Relaxed structures: Amm2 SrNb6O16(010) on C2/c Bi2Se3O10(100)

2 cells of SrNb6O16(010) on 2 of Bi2Se3O10(100), with [100] along [001]; the film is strained by +4.0% and +0.2% in the plane and −1.5% along its normal. The learned potential PET-MAD placed the film on the substrate, for up to three pairs of terminations. DFT then relaxed up to 6 Å on each side of the interface, with the rest of the substrate held and the rest of the film rigid, and the same atoms of each slab alone.

The interface (24 Bi, 48 Nb, 248 O, 36 Se and 8 Sr atoms), relaxed in r2SCAN+rVV10:
364
Lattice="0 8.0286 0 -14.8337 0 0 0 0 57.6" pbc="T T F"
O -12.103 4.581 6.906
O -4.686 4.581 6.906
O -10.008 6.294 7.429
O -2.591 6.294 7.429
Se -10.785 4.921 7.762
Se -3.368 4.921 7.762
O -9.779 3.587 7.977
O -2.362 3.587 7.977
O -8.781 1.399 9.194
O -1.364 1.399 9.194
Se -14.413 3.93 9.317
Se -6.996 3.93 9.317
O -11.251 4.991 9.442
O -3.834 4.991 9.442
Se -8.218 7.856 9.358
Se -0.801 7.856 9.358
O -14.043 5.569 9.573
O -6.626 5.569 9.573
Bi -10.189 2.897 10.158
Bi -2.772 2.897 10.158
O -13.271 3.025 10.198
O -5.854 3.025 10.198
Bi -12.301 6.809 10.26
Bi -4.884 6.809 10.26
O -9.388 7.113 10.37
O -1.971 7.113 10.37
O -8.277 3.883 10.532
O -0.86 3.883 10.532
O -14.353 0.028 10.563
O -6.937 0.028 10.563
O -11.957 0.779 11.826
O -4.54 0.779 11.826
O -10.316 4.747 12.005
O -2.9 4.747 12.005
O -12.781 5.735 12.049
O -5.364 5.735 12.049
O -9.436 1.629 12.074
O -2.019 1.629 12.074
Bi -13.88 1.98 12.145
Bi -6.463 1.98 12.145
Bi -8.545 6.097 12.211
Bi -1.128 6.097 12.211
O -12.129 3.248 12.826
O -4.712 3.248 12.826
Se -10.63 0.907 13.014
Se -3.213 0.907 13.014
O -10.244 7.267 13.015
O -2.827 7.267 13.015
Se -11.681 4.854 13.063
Se -4.264 4.854 13.063
O -14.746 3.872 13.483
O -7.329 3.872 13.483
O -7.504 7.886 13.483
O -0.087 7.886 13.483
O -13.108 1.313 14.597
O -5.691 1.313 14.597
O -9.143 5.327 14.597
O -1.726 5.327 14.597
Se -8.253 3.958 14.855
Se -0.836 3.958 14.855
Se -13.998 7.972 14.855
Se -6.581 7.972 14.855
O -9.143 2.588 15.114
O -1.726 2.588 15.114
O -13.108 6.603 15.114
O -5.691 6.603 15.114
O -7.504 0.029 16.228
O -0.087 0.029 16.228
O -14.746 4.043 16.228
O -7.329 4.043 16.228
Se -11.679 2.959 16.644
Se -4.262 2.959 16.644
Se -10.572 6.973 16.644
Se -3.155 6.973 16.644
O -10.188 0.603 16.701
O -2.772 0.603 16.701
O -12.062 4.617 16.701
O -4.645 4.617 16.701
Bi -8.496 1.843 17.509
Bi -1.079 1.843 17.509
Bi -13.754 5.857 17.509
Bi -6.337 5.857 17.509
O -12.877 2.198 17.605
O -5.461 2.198 17.605
O -9.373 6.212 17.605
O -1.956 6.212 17.605
O -10.399 3.033 17.859
O -2.982 3.033 17.859
O -11.851 7.047 17.859
O -4.435 7.047 17.859
O -8.143 3.907 19.12
O -0.726 3.907 19.12
O -14.107 7.921 19.12
O -6.691 7.921 19.12
O -9.169 0.728 19.374
O -1.752 0.728 19.374
O -13.082 4.742 19.374
O -5.665 4.742 19.374
Bi -12.205 1.083 19.469
Bi -4.788 1.083 19.469
Bi -10.046 5.097 19.469
Bi -2.629 5.097 19.469
O -13.897 2.323 20.278
O -6.48 2.323 20.278
Se -14.28 3.981 20.334
Se -6.863 3.981 20.334
O -8.354 6.337 20.278
O -0.937 6.337 20.278
Se -7.971 7.996 20.334
Se -0.554 7.996 20.334
O -11.213 2.897 20.75
O -3.796 2.897 20.75
O -11.038 6.911 20.75
O -3.621 6.911 20.75
O -12.851 0.337 21.864
O -5.434 0.337 21.864
O -9.399 4.352 21.864
O -1.982 4.352 21.864
Se -10.289 2.982 22.123
Se -2.872 2.982 22.123
Se -11.961 6.997 22.123
Se -4.545 6.997 22.123
O -9.399 1.613 22.382
O -1.982 1.613 22.382
O -12.851 5.627 22.382
O -5.434 5.627 22.382
O -11.213 3.068 23.495
O -3.796 3.068 23.495
O -11.038 7.082 23.495
O -3.621 7.082 23.495
Se -6.946 2.066 23.643
O -6.472 3.675 23.684
Se -8.037 6.06 23.731
Se -14.435 2.031 24.03
O -14.002 3.675 23.952
O -8.364 7.717 23.984
Se -0.844 5.988 24.503
O -5.808 1.237 24.6
O -9.217 5.222 24.626
O -1.03 7.702 24.619
Bi -10.135 0.92 24.698
Bi -4.762 4.884 24.699
Bi -12.395 4.869 24.82
O -8.257 2.243 24.862
O -13.178 1.37 24.977
O -6.767 6.006 24.956
Bi -2.71 0.982 25.057
O -0.883 2.218 25.211
O -14.187 6.029 25.427
O -1.942 5.423 25.623
Bi -6.591 0.007 26.317
O -10.339 2.962 26.307
O -4.476 6.92 26.257
O -5.777 3.748 26.357
Bi -8.43 4.095 26.385
O -3.293 3.155 26.529
O -11.944 6.9 26.535
O -9.439 7.726 26.507
O -12.793 3.813 26.815
Bi -13.723 0.223 26.896
O -4.904 1.273 27.111
O -1.974 0.21 27.357
O -7.593 2.004 27.389
O -11.951 1.384 27.517
Se -4.763 2.922 27.48
O -10.038 5.382 27.523
Se -11.529 3.023 27.611
Se -10.54 6.987 27.59
Bi -1.791 4.245 27.912
Se -4.34 6.817 28.022
O -3.731 5.213 28.209
O -5.992 6.664 28.269
O -0.348 2.009 28.357
Se -1.703 1.135 28.717
Se -7.765 1.977 29.034
O -2.841 2.296 28.998
O -13.635 7.888 29.136
O -8.658 0.58 29.217
O -8.722 3.359 29.198
O -6.351 2.023 29.773
O -1.687 0.075 29.988
O -1.629 4.422 30.112
O -11.186 0.072 30.695
O -13.265 2.239 30.675
O -11.103 4.005 30.679
O -9.19 6.067 30.687
O -13.158 5.897 30.799
Nb -13.139 7.757 30.855
Nb -9.23 4.3 31.051
Nb -9.361 0.189 31.156
Nb -12.965 3.91 31.207
O -7.218 4.182 31.43
O -9.126 1.972 31.481
O -7.23 7.942 31.488
Nb -1.942 4.4 31.909
O -1.886 2.104 32.029
O -3.903 4.054 32.03
O -14.721 0.001 32.08
O -3.877 0.154 32.052
Nb -1.967 0.332 32.158
O -14.745 4.113 32.234
O -1.999 6.182 32.167
Nb -5.726 3.906 32.507
Nb -5.751 7.891 32.526
O -5.862 2.071 32.713
O -5.671 6.072 32.77
O -9.567 4.263 32.927
O -12.449 3.946 33.03
O -9.509 7.744 32.983
O -12.468 7.975 32.982
O -1.456 0.129 34.089
Sr -8.182 1.975 34.059
O -10.767 1.983 34.161
O -14.204 2.052 34.175
Nb -14.303 3.837 34.21
O -1.458 4.073 34.173
O -14.175 6.099 34.218
Nb -14.205 7.878 34.155
O -6.636 0.045 34.294
Nb -10.971 3.782 34.331
O -6.622 4.076 34.28
Nb -11.053 7.772 34.278
Sr -8.211 6.013 34.368
O -10.947 5.972 34.452
O -9.492 0.045 35.519
O -12.545 0.065 35.482
O -12.521 3.925 35.478
O -9.427 3.995 35.511
O -3.961 0.046 35.639
O -3.971 4.059 35.662
O -6.058 2.068 35.943
O -6.058 6.082 35.943
Nb -2.087 0.303 36.08
O -2.042 2.085 36.129
Nb -5.813 3.874 36.07
Nb -2.087 4.317 36.08
O -2.042 6.099 36.129
Nb -5.813 7.888 36.07
O -14.821 0.048 36.207
O -14.821 4.062 36.207
O -7.399 0.048 37.296
O -7.399 4.062 37.296
Nb -9.509 0.301 37.429
O -9.456 2.085 37.376
Nb -13.239 3.876 37.433
Nb -9.509 4.315 37.429
O -9.456 6.099 37.376
Nb -13.239 7.89 37.433
O -13.479 2.072 37.559
O -13.479 6.087 37.559
O -11.384 0.06 37.802
O -11.384 4.074 37.802
O -5.083 0.036 38.032
O -2.072 0.058 38.004
O -5.083 4.051 38.032
O -2.072 4.072 38.004
O -8.842 0.006 39.291
O -14.001 0.059 39.293
O -3.422 2.04 39.293
Sr -0.791 2.017 39.306
O -6.726 2.08 39.293
Nb -3.591 3.842 39.295
Nb -6.778 3.86 39.289
O -8.842 4.021 39.291
O -14.001 4.074 39.293
Sr -0.791 6.031 39.306
O -6.726 6.094 39.293
O -3.422 6.054 39.293
Nb -6.778 7.874 39.289
Nb -3.591 7.856 39.295
O -5.087 0.034 40.552
O -2.068 0.057 40.579
O -5.087 4.048 40.552
O -2.068 4.072 40.579
O -11.38 0.051 40.781
O -11.38 4.065 40.781
O -13.475 2.068 41.022
O -13.475 6.082 41.022
Nb -13.23 3.874 41.149
Nb -13.23 7.888 41.149
Nb -9.504 0.303 41.159
O -9.459 2.085 41.208
Nb -9.504 4.317 41.159
O -9.459 6.099 41.208
O -7.405 0.048 41.286
O -7.405 4.062 41.286
O -14.816 0.048 42.375
O -14.816 4.062 42.375
Nb -2.092 0.301 42.508
O -2.039 2.085 42.455
Nb -5.822 3.876 42.512
Nb -2.092 4.315 42.508
O -2.039 6.099 42.455
Nb -5.822 7.89 42.512
O -6.062 2.072 42.638
O -6.062 6.087 42.638
O -3.967 0.06 42.881
O -3.967 4.074 42.881
O -12.5 0.036 43.111
O -9.489 0.058 43.082
O -12.5 4.051 43.111
O -9.489 4.072 43.082
O -1.425 0.006 44.37
O -6.584 0.059 44.372
O -10.838 2.04 44.372
Sr -8.208 2.017 44.384
O -14.143 2.08 44.372
Nb -11.008 3.842 44.374
Nb -14.194 3.86 44.368
O -1.425 4.021 44.37
O -6.584 4.074 44.372
Sr -8.208 6.031 44.384
O -14.143 6.094 44.372
O -10.838 6.054 44.372
Nb -14.194 7.874 44.368
Nb -11.008 7.856 44.374
O -12.517 0.07 45.59
O -12.517 4.084 45.59
O -9.53 0.057 45.706
O -9.53 4.072 45.706
O -3.839 0.051 45.753
O -3.839 4.065 45.753
O -5.841 2.032 46.005
O -5.841 6.046 46.005
Nb -5.683 3.837 46.09
Nb -5.683 7.851 46.09
Nb -2.005 0.292 46.268
Nb -2.005 4.306 46.268
O -0.018 0.054 46.403
O -0.018 4.068 46.403
O -1.967 2.099 46.452
O -1.967 6.114 46.452
O -7.235 0.046 47.311
O -7.235 4.06 47.311
O -9.297 2.099 47.547
O -9.297 6.113 47.547
O -13.224 2.094 47.552
Nb -13.073 3.941 47.624
O -13.224 6.108 47.552
Nb -13.073 7.955 47.624
Nb -9.428 0.314 47.675
Nb -9.428 4.328 47.675
O -11.243 0.105 48.137
O -4.895 3.867 48.113
O -11.243 4.12 48.137
O -4.895 7.881 48.113
O -2.163 0.104 48.273
O -2.163 4.119 48.273
Sr -0.668 2.095 48.73
Sr -0.668 6.11 48.73
O -14.161 0.09 49.102
O -14.161 4.104 49.102
Nb -6.768 3.821 49.255
Nb -6.768 7.835 49.255
O -6.654 2.024 49.35
O -6.654 6.039 49.35
O -8.605 0.048 49.463
Nb -3.723 3.875 49.527
O -8.605 4.062 49.463
Nb -3.723 7.889 49.527
O -3.206 2.089 49.877
O -3.206 6.104 49.877
O -5.239 0.058 50.596
O -5.239 4.072 50.596

The strained slab of Amm2 SrNb6O16(010) alone (48 Nb, 128 O and 8 Sr atoms), relaxed in r2SCAN+rVV10:
184
Lattice="0 8.0286 0 -14.8337 0 0 0 0 33.6" pbc="T T F"
O -1.951 0.195 6.645
O -1.951 4.21 6.645
O -11.366 0.134 6.977
O -11.367 4.149 6.977
O -13.396 2.194 7.116
O -13.394 6.208 7.115
O -9.425 2.141 7.154
O -9.426 6.156 7.154
O -7.496 0.118 7.396
Nb -9.433 0.345 7.445
O -7.496 4.131 7.396
Nb -9.433 4.359 7.445
Nb -13.191 3.948 7.53
Nb -13.19 7.963 7.53
Nb -2.237 0.249 8.323
Nb -2.237 4.263 8.323
O -4.386 0.074 8.424
O -4.386 4.088 8.424
O -0.024 0.134 8.599
O -0.024 4.147 8.599
O -2.304 2.097 8.656
O -2.305 6.112 8.656
Nb -6.142 3.973 8.766
Nb -6.141 7.988 8.767
O -6.436 2.115 8.973
O -6.436 6.129 8.973
O -12.529 0.008 9.328
O -9.587 0.188 9.278
O -12.529 4.022 9.328
O -9.587 4.202 9.278
O -1.497 0.076 10.628
O -14.193 2.126 10.605
O -10.905 2.085 10.631
Nb -14.406 3.913 10.591
O -1.497 4.09 10.628
O -14.193 6.14 10.606
O -10.905 6.1 10.631
Nb -14.405 7.927 10.591
O -6.73 0.107 10.699
Nb -11.108 3.89 10.696
O -6.73 4.121 10.699
Nb -11.108 7.905 10.696
Sr -8.252 2.069 10.808
Sr -8.252 6.083 10.808
O -12.563 0.071 11.874
O -9.564 0.09 11.906
O -12.563 4.085 11.874
O -9.564 4.104 11.906
O -4.032 0.101 12.097
O -4.032 4.115 12.097
O -6.107 2.123 12.357
O -6.107 6.138 12.357
Nb -2.136 0.358 12.494
O -2.091 2.14 12.543
Nb -5.862 3.929 12.484
Nb -2.136 4.373 12.494
O -2.091 6.155 12.543
Nb -5.862 7.944 12.484
O -0.036 0.104 12.621
O -0.036 4.118 12.621
O -7.447 0.103 13.71
O -7.447 4.118 13.71
Nb -9.557 0.357 13.843
O -9.505 2.141 13.79
Nb -13.288 3.931 13.847
Nb -9.557 4.371 13.843
O -9.505 6.155 13.79
Nb -13.288 7.946 13.847
O -13.528 2.128 13.973
O -13.528 6.142 13.973
O -11.433 0.115 14.216
O -11.433 4.13 14.216
O -5.132 0.092 14.446
O -2.121 0.113 14.418
O -5.132 4.106 14.446
O -2.121 4.128 14.418
O -14.049 0.115 15.707
O -8.89 0.062 15.705
O -6.775 2.135 15.707
O -3.47 2.095 15.707
Sr -0.84 2.072 15.719
Nb -6.826 3.915 15.703
Nb -3.64 3.897 15.709
O -14.049 4.129 15.707
O -8.89 4.076 15.705
O -6.775 6.149 15.707
O -3.47 6.11 15.707
Sr -0.84 6.087 15.719
Nb -6.826 7.929 15.703
Nb -3.64 7.911 15.709
O -5.135 0.09 16.966
O -2.117 0.113 16.993
O -5.135 4.104 16.966
O -2.117 4.127 16.993
O -11.429 0.107 17.195
O -11.429 4.121 17.195
O -13.524 2.123 17.436
O -13.524 6.138 17.436
Nb -9.553 0.358 17.573
O -9.508 2.14 17.622
Nb -13.279 3.929 17.563
Nb -9.553 4.373 17.573
O -9.508 6.155 17.622
Nb -13.279 7.944 17.563
O -7.453 0.104 17.7
O -7.453 4.118 17.7
O -0.031 0.103 18.789
O -0.031 4.118 18.789
Nb -2.14 0.357 18.922
O -2.088 2.141 18.869
Nb -5.871 3.931 18.926
Nb -2.14 4.371 18.922
O -2.088 6.155 18.869
Nb -5.871 7.946 18.926
O -6.111 2.128 19.052
O -6.111 6.142 19.052
O -4.016 0.115 19.295
O -4.016 4.13 19.295
O -12.549 0.092 19.525
O -9.538 0.113 19.496
O -12.549 4.106 19.525
O -9.538 4.128 19.496
O -6.633 0.115 20.786
O -1.474 0.062 20.784
O -14.192 2.135 20.786
O -10.887 2.095 20.786
Sr -8.257 2.072 20.798
Nb -14.243 3.915 20.782
Nb -11.057 3.897 20.788
O -6.633 4.129 20.786
O -1.474 4.076 20.784
O -14.192 6.149 20.786
O -10.887 6.11 20.786
Sr -8.257 6.087 20.798
Nb -14.243 7.929 20.782
Nb -11.057 7.911 20.788
O -12.565 0.125 22.004
O -12.565 4.139 22.004
O -9.579 0.113 22.119
O -9.579 4.127 22.119
O -3.888 0.106 22.166
O -3.888 4.12 22.166
O -5.889 2.087 22.419
O -5.889 6.102 22.419
Nb -5.732 3.892 22.504
Nb -5.732 7.907 22.504
Nb -2.053 0.347 22.682
Nb -2.053 4.362 22.682
O -0.067 0.109 22.817
O -0.067 4.123 22.817
O -2.015 2.155 22.866
O -2.015 6.169 22.866
O -7.284 0.101 23.725
O -7.284 4.115 23.725
O -13.273 2.15 23.966
O -9.345 2.154 23.96
Nb -13.122 3.996 24.038
O -13.273 6.164 23.966
O -9.345 6.168 23.96
Nb -13.122 8.01 24.038
Nb -9.476 0.369 24.089
Nb -9.476 4.383 24.089
O -4.944 3.922 24.527
O -4.944 7.936 24.527
O -11.292 0.161 24.551
O -11.292 4.175 24.551
O -2.211 0.16 24.687
O -2.211 4.174 24.687
Sr -0.716 2.151 25.143
Sr -0.716 6.165 25.143
O -14.21 0.145 25.516
O -14.21 4.16 25.516
Nb -6.817 3.877 25.669
Nb -6.817 7.891 25.669
O -6.702 2.08 25.764
O -6.702 6.094 25.764
O -8.654 0.103 25.877
Nb -3.771 3.93 25.941
O -8.654 4.118 25.877
Nb -3.771 7.945 25.941
O -3.255 2.145 26.291
O -3.255 6.159 26.291
O -5.287 0.113 27.01
O -5.287 4.127 27.01

The interface (24 Bi, 48 Nb, 248 O, 36 Se and 8 Sr atoms), relaxed in r2SCAN+rVV10:
364
Lattice="0 8.0286 0 -14.8337 0 0 0 0 57.6" pbc="T T F"
O -12.103 4.581 6.893
O -4.686 4.581 6.893
O -10.008 6.294 7.416
O -2.591 6.294 7.416
Se -10.785 4.921 7.75
Se -3.368 4.921 7.75
O -9.779 3.587 7.964
O -2.362 3.587 7.964
O -8.781 1.399 9.182
O -1.364 1.399 9.182
Se -14.413 3.93 9.305
Se -6.996 3.93 9.305
Se -8.218 7.856 9.346
Se -0.801 7.856 9.346
O -11.251 4.991 9.429
O -3.834 4.991 9.429
O -14.043 5.569 9.561
O -6.626 5.569 9.561
Bi -10.189 2.897 10.145
Bi -2.772 2.897 10.145
O -13.271 3.025 10.186
O -5.854 3.025 10.186
Bi -12.301 6.809 10.248
Bi -4.884 6.809 10.248
O -9.388 7.113 10.358
O -1.971 7.113 10.358
O -8.277 3.883 10.52
O -0.86 3.883 10.52
O -14.353 0.028 10.551
O -6.937 0.028 10.551
O -11.957 0.779 11.814
O -4.54 0.779 11.814
O -10.316 4.747 11.993
O -2.9 4.747 11.993
O -12.781 5.735 12.037
O -5.364 5.735 12.037
O -9.436 1.629 12.062
O -2.019 1.629 12.062
Bi -13.88 1.98 12.133
Bi -6.463 1.98 12.133
Bi -8.545 6.097 12.199
Bi -1.128 6.097 12.199
O -12.129 3.248 12.813
O -4.712 3.248 12.813
Se -10.63 0.907 13.002
Se -3.213 0.907 13.002
O -10.244 7.267 13.002
O -2.827 7.267 13.002
Se -11.681 4.854 13.051
Se -4.264 4.854 13.051
O -14.746 3.872 13.471
O -7.329 3.872 13.471
O -7.504 7.886 13.471
O -0.087 7.886 13.471
O -13.108 1.313 14.584
O -5.691 1.313 14.584
O -9.143 5.327 14.584
O -1.726 5.327 14.584
Se -8.253 3.958 14.843
Se -0.836 3.958 14.843
Se -13.998 7.972 14.843
Se -6.581 7.972 14.843
O -9.143 2.588 15.102
O -1.726 2.588 15.102
O -13.108 6.603 15.102
O -5.691 6.603 15.102
O -7.504 0.029 16.216
O -0.087 0.029 16.216
O -14.746 4.043 16.216
O -7.329 4.043 16.216
Se -11.679 2.959 16.632
Se -4.262 2.959 16.632
Se -10.572 6.973 16.632
Se -3.155 6.973 16.632
O -10.188 0.603 16.688
O -2.772 0.603 16.688
O -12.062 4.617 16.688
O -4.645 4.617 16.688
Bi -8.496 1.843 17.497
Bi -1.079 1.843 17.497
Bi -13.754 5.857 17.497
Bi -6.337 5.857 17.497
O -12.877 2.198 17.592
O -5.461 2.198 17.592
O -9.373 6.212 17.592
O -1.956 6.212 17.592
O -10.399 3.033 17.846
O -2.982 3.033 17.846
O -11.851 7.047 17.846
O -4.435 7.047 17.846
O -8.143 3.907 19.107
O -0.726 3.907 19.107
O -14.107 7.921 19.107
O -6.691 7.921 19.107
O -9.169 0.728 19.361
O -1.752 0.728 19.361
O -13.082 4.742 19.361
O -5.665 4.742 19.361
Bi -12.205 1.083 19.457
Bi -4.788 1.083 19.457
Bi -10.046 5.097 19.457
Bi -2.629 5.097 19.457
O -13.897 2.323 20.265
O -6.48 2.323 20.265
Se -14.28 3.981 20.322
Se -6.863 3.981 20.322
O -8.354 6.337 20.265
O -0.937 6.337 20.265
Se -7.971 7.996 20.322
Se -0.554 7.996 20.322
O -11.213 2.897 20.738
O -3.796 2.897 20.738
O -11.038 6.911 20.738
O -3.621 6.911 20.738
O -12.851 0.337 21.852
O -5.434 0.337 21.852
O -9.399 4.352 21.852
O -1.982 4.352 21.852
Se -10.289 2.982 22.11
Se -2.872 2.982 22.11
Se -11.961 6.997 22.11
Se -4.545 6.997 22.11
O -9.399 1.613 22.369
O -1.982 1.613 22.369
O -12.851 5.627 22.369
O -5.434 5.627 22.369
O -11.213 3.068 23.483
O -3.796 3.068 23.483
O -11.038 7.082 23.483
O -3.621 7.082 23.483
Se -14.197 2.049 23.898
Se -0.485 6.051 23.868
O -0.892 7.713 23.857
Se -6.928 2.095 23.97
Se -7.847 6.103 23.971
O -8.331 7.727 24.008
O -13.864 3.706 24.113
O -6.449 3.694 24.217
Bi -10.103 0.825 24.799
Bi -2.516 0.812 24.769
Bi -4.588 4.885 24.825
Bi -12.138 5.002 24.803
O -1.713 5.296 24.768
O -5.803 1.204 24.943
O -0.798 2.207 24.912
O -9.07 5.339 24.895
O -13.185 1.263 24.994
O -8.315 2.223 25.015
O -14.081 6.137 25.114
O -6.555 6.184 25.176
O -2.79 3.143 26.287
O -10.512 3.329 26.288
O -11.499 6.876 26.392
Bi -0.713 4.018 26.507
O -4.048 6.805 26.487
Bi -8.503 4.087 26.629
O -1.616 7.793 26.598
O -9.221 0.009 26.7
Bi -6.004 0.058 26.727
O -12.899 4.032 26.723
O -5.206 3.866 26.762
Bi -13.869 0.37 27.062
O -4.309 1.356 27.277
O -12.004 1.57 27.477
O -0.145 2.092 27.535
Se -3.961 3.019 27.574
Se -11.704 3.225 27.638
Se -10.348 7.124 27.64
O -7.118 1.843 27.674
Se -2.731 7.019 27.677
O -2.084 5.487 27.814
O -9.539 5.637 27.829
O -9.321 2.785 28.663
Se -8.12 1.729 28.997
O -8.51 0.215 29.427
O -14.159 0.613 29.355
O -1.754 2.139 29.413
Se -0.057 2.117 29.513
O -14.007 3.473 29.474
O -4.098 2.095 30.196
O -7.242 2.445 30.198
O -3.848 6.123 30.269
O -5.9 0.025 31.024
O -5.816 4.248 31.162
Nb -5.526 1.839 31.346
O -0.36 2 31.305
O -2.442 0.08 31.407
Nb -2.455 1.863 31.414
Nb -5.351 5.994 31.424
O -0.484 6.117 31.385
O -2.417 4.054 31.479
Nb -2.309 5.852 31.594
O -9.795 2.101 31.797
O -9.78 6.068 31.792
Sr -8.475 0.06 32.078
Sr -8.372 4.074 32.057
O -4.175 1.889 32.691
O -6.92 2.053 32.747
O -6.937 6.168 32.677
O -12.711 2.119 32.794
O -4.117 5.987 32.795
O -12.69 6.119 32.772
Nb -14.507 6.353 33.215
O -14.623 0.113 33.336
Nb -10.85 1.93 33.283
Nb -14.515 2.325 33.283
O -14.639 4.111 33.314
Nb -10.846 5.924 33.279
O -10.71 0.082 33.351
O -1.817 2.079 33.377
O -10.702 4.085 33.384
O -1.806 6.091 33.533
O -9.097 2.067 34.523
O -7.135 4.114 34.481
O -9.091 6.097 34.512
O -7.113 0.099 34.554
Nb -7.093 6.326 34.642
Nb -3.343 1.88 34.7
Nb -7.069 2.312 34.674
O -3.143 0.071 34.828
O -3.132 4.064 34.835
Nb -3.372 5.878 34.784
O -5.174 2.086 35.075
O -5.207 6.058 35.113
O -14.451 2.086 35.204
O -14.401 6.089 35.185
O -11.445 2.07 35.318
O -11.429 6.086 35.319
O -13.102 0.046 36.533
Sr -0.899 0.022 36.545
O -9.797 0.085 36.533
Nb -12.932 1.847 36.535
Nb -9.746 1.865 36.529
O -7.682 2.026 36.531
O -2.523 2.079 36.533
Sr -0.899 4.037 36.545
O -13.102 4.06 36.533
O -9.797 4.1 36.533
Nb -12.932 5.862 36.535
Nb -9.746 5.88 36.529
O -7.682 6.04 36.531
O -2.523 6.093 36.533
O -14.456 2.077 37.819
O -11.437 2.054 37.792
O -14.456 6.092 37.819
O -11.437 6.068 37.792
O -5.144 2.071 38.02
O -5.144 6.085 38.02
O -3.049 0.073 38.262
O -3.049 4.088 38.262
O -7.065 0.091 38.448
Nb -3.293 1.879 38.389
Nb -7.019 2.323 38.399
O -7.065 4.105 38.448
Nb -3.293 5.894 38.389
Nb -7.019 6.337 38.399
O -9.119 2.068 38.526
O -9.119 6.082 38.526
O -1.708 2.068 39.615
O -1.708 6.082 39.615
O -14.484 0.091 39.695
Nb -14.432 2.321 39.747
O -14.484 4.105 39.695
Nb -14.432 6.335 39.747
Nb -10.702 1.881 39.752
Nb -10.702 5.896 39.752
O -10.461 0.078 39.878
O -10.461 4.092 39.878
O -12.556 2.08 40.12
O -12.556 6.094 40.12
O -7.034 2.078 40.322
O -7.034 6.092 40.322
O -4.023 2.056 40.351
O -4.023 6.071 40.351
Sr -8.316 0.022 41.624
O -5.685 0.046 41.612
O -2.381 0.085 41.612
Nb -5.516 1.847 41.613
Nb -2.329 1.865 41.608
O -0.265 2.026 41.61
O -9.94 2.079 41.612
Sr -8.316 4.037 41.624
O -5.685 4.06 41.612
O -2.381 4.1 41.612
Nb -5.516 5.862 41.613
Nb -2.329 5.88 41.608
O -0.265 6.04 41.61
O -9.94 6.093 41.612
O -7.039 2.077 42.898
O -4.02 2.054 42.87
O -7.039 6.092 42.898
O -4.02 6.068 42.87
O -12.561 2.071 43.099
O -12.561 6.085 43.099
O -10.466 0.073 43.341
O -10.466 4.088 43.341
O -14.482 0.091 43.527
Nb -10.71 1.879 43.468
Nb -14.436 2.323 43.478
O -14.482 4.105 43.527
Nb -10.71 5.894 43.468
Nb -14.436 6.337 43.478
O -1.702 2.068 43.604
O -1.702 6.082 43.604
O -9.125 2.068 44.694
O -9.125 6.082 44.694
O -7.067 0.091 44.774
Nb -3.285 1.881 44.831
Nb -7.015 2.321 44.826
O -7.067 4.105 44.774
Nb -3.285 5.896 44.831
Nb -7.015 6.335 44.826
O -3.044 0.078 44.956
O -3.044 4.092 44.956
O -5.139 2.08 45.199
O -5.139 6.094 45.199
O -11.435 2.045 45.448
O -14.456 2.052 45.414
O -14.456 6.066 45.414
O -11.435 6.059 45.448
Sr -0.915 0.02 46.507
Sr -0.915 4.035 46.507
Nb -12.896 1.838 46.596
O -2.449 2.073 46.628
Nb -12.896 5.852 46.596
O -2.449 6.087 46.628
O -13.104 0.036 46.673
O -9.789 0.08 46.728
Nb -9.562 1.869 46.734
O -7.659 2.033 46.699
O -13.104 4.051 46.673
O -9.789 4.095 46.728
Nb -9.562 5.883 46.734
O -7.659 6.048 46.699
O -11.485 1.982 47.99
O -14.435 2.151 48.025
O -11.485 5.996 47.99
O -14.435 6.165 48.025
O -2.698 0.066 48.367
O -2.698 4.08 48.367
Nb -3.007 1.924 48.567
Nb -3.007 5.938 48.567
O -6.86 0.056 48.692
O -6.86 4.071 48.692
O -9.135 2.085 48.755
O -9.135 6.099 48.755
O -4.766 2.037 48.901
O -4.766 6.051 48.901
Nb -6.919 2.218 49.039
Nb -6.919 6.232 49.039
Nb -10.839 1.868 49.768
Nb -10.839 5.883 49.768
Nb -14.567 2.305 49.855
Nb -14.567 6.319 49.855
O -1.679 2.086 49.965
O -1.679 6.1 49.965
O -14.588 0.095 50.145
O -14.588 4.109 50.145
O -10.654 0.109 50.177
O -10.654 4.123 50.177
O -12.665 2.083 50.378
O -12.665 6.098 50.378
O -7.168 2.168 50.722
O -7.168 6.182 50.722
